Relaxed surfaces of Cd3BeTe4 (P-43m)

Miller indices refer to the conventional cell with roughly a = 6.3 Å. A slab's termination, or an adsorbate's site, needn't be the most stable one. Unless it was free, the lattice is the bulk crystal's, which may come from another functional.

A (110) slab (3 Be, 9 Cd and 12 Te atoms), relaxed in r2SCAN with the first 8 atoms held:
24
Lattice="6.329 0 0 0 8.9506 0 0 0 25.7671" pbc="T T F"
Te 1.442 4.475 11.665
Cd 3.165 2.238 11.864
Cd 3.165 6.713 11.864
Te 1.442 0 12.063
Be 0 0 14.102
Te 4.887 2.039 14.102
Cd 0 4.475 14.102
Te 4.887 6.912 14.102
Te 1.541 0 7.073
Te 1.117 4.475 7.44
Cd 2.745 2.313 7.956
Cd 2.745 6.638 7.956
Cd 0.134 0 9.513
Be 6.326 4.475 9.603
Te 4.926 2.412 9.65
Te 4.926 6.539 9.65
Te 1.503 0 16.081
Cd 3.241 2.23 16.443
Cd 3.241 6.72 16.443
Te 1.482 4.475 16.503
Be 5.922 4.475 17.985
Cd 5.886 0 18.068
Te 4.814 2.482 18.779
Te 4.814 6.469 18.779

A (100) slab (2 Be, 6 Cd and 8 Te atoms), relaxed in r2SCAN:
16
Lattice="6.329 0 0 0 6.329 0 0 0 27.0381" pbc="T T F"
Cd 3.165 0 8.606
Te 5.197 1.643 8.837
Te 1.132 4.686 8.837
Cd 3.165 3.165 10.265
Be 0 0 10.378
Te 1.507 1.407 11.802
Te 4.822 4.922 11.802
Cd 0 3.165 13.417
Cd 3.165 0 13.621
Te 4.922 1.507 15.236
Te 1.407 4.822 15.236
Be 0 0 16.66
Cd 3.165 3.165 16.773
Te 1.643 1.132 18.201
Te 4.686 5.197 18.201
Cd 0 3.165 18.432

A (210) slab (4 Be, 12 Cd and 16 Te atoms), relaxed in r2SCAN with the first 14 atoms held:
32
Lattice="6.329 0 0 0 14.1521 0 0 0 27.1169" pbc="T T F"
Be 0 2.83 11.436
Cd 3.165 9.906 11.436
Te 4.887 4.765 12.08
Te 1.442 11.966 12.332
Cd 3.165 0 12.851
Cd 0 7.076 12.851
Te 1.442 2.186 13.37
Te 4.887 9.388 13.621
Cd 3.165 4.246 14.266
Be 0 11.322 14.266
Te 4.887 13.256 14.911
Te 1.442 6.306 15.162
Cd 0 1.415 15.681
Cd 3.165 8.491 15.681
Te 1.301 13.636 7.607
Cd 3.128 11.851 8.233
Cd 2.637 1.365 9.199
Te 4.97 10.266 9.211
Te 1.051 3.574 9.358
Cd 6.289 12.645 9.996
Cd 2.693 5.453 10.548
Te 1.443 7.877 10.553
Te 4.869 0.861 10.764
Te 1.474 10.71 16.151
Te 4.747 3.632 16.546
Be 5.844 5.737 16.49
Cd 3.17 12.801 17.124
Te 4.658 7.337 17.844
Cd 5.821 9.796 17.863
Te 1.557 0.785 18.033
Be 0.038 13.359 18.563
Te 4.789 11.943 19.366

A (310) slab (6 Be, 18 Cd and 24 Te atoms), relaxed in r2SCAN with the first 24 atoms held:
48
Lattice="6.329 0 0 0 20.0141 0 0 0 29.3906" pbc="T T F"
Te 1.442 7.094 12.016
Be 0 2.001 12.194
Cd 0 12.008 12.194
Te 1.442 16.923 12.371
Te 4.887 3.825 13.105
Cd 3.165 9.006 13.194
Cd 3.165 19.013 13.194
Te 4.887 14.188 13.283
Te 1.442 1.09 14.017
Cd 0 6.004 14.195
Be 0 16.011 14.195
Te 1.442 10.919 14.373
Te 4.887 17.835 15.107
Cd 3.165 3.002 15.196
Cd 3.165 13.009 15.196
Te 4.887 8.184 15.285
Te 1.442 15.1 16.019
Cd 0 0 16.196
Be 0 10.007 16.196
Te 1.442 4.915 16.374
Te 4.887 11.831 17.108
Cd 3.165 7.005 17.197
Cd 3.165 17.012 17.197
Te 4.887 2.179 17.286
Te 1.265 19.243 7.936
Cd 3.084 17.393 8.308
Te 4.933 15.69 9.04
Cd 2.622 0.864 9.777
Te 1.321 13.183 9.928
Te 1.043 3.027 10.236
Cd 6.271 17.925 10.173
Cd 3.168 11.362 10.331
Te 5.028 9.701 11.116
Te 4.859 0.149 11.245
Cd 3.143 14.973 11.192
Cd 2.702 4.708 11.677
Be 5.877 4.268 17.638
Te 1.475 9.144 17.983
Cd 6.319 14.026 18.198
Te 1.595 19.077 18.391
Be 0.005 17.539 18.8
Te 4.664 5.607 19.211
Cd 3.165 11.075 19.228
Te 4.735 16.063 19.404
Cd 5.82 8.041 19.57
Te 1.562 13.085 20.429
Be 0.026 11.466 20.74
Te 4.783 9.961 21.356
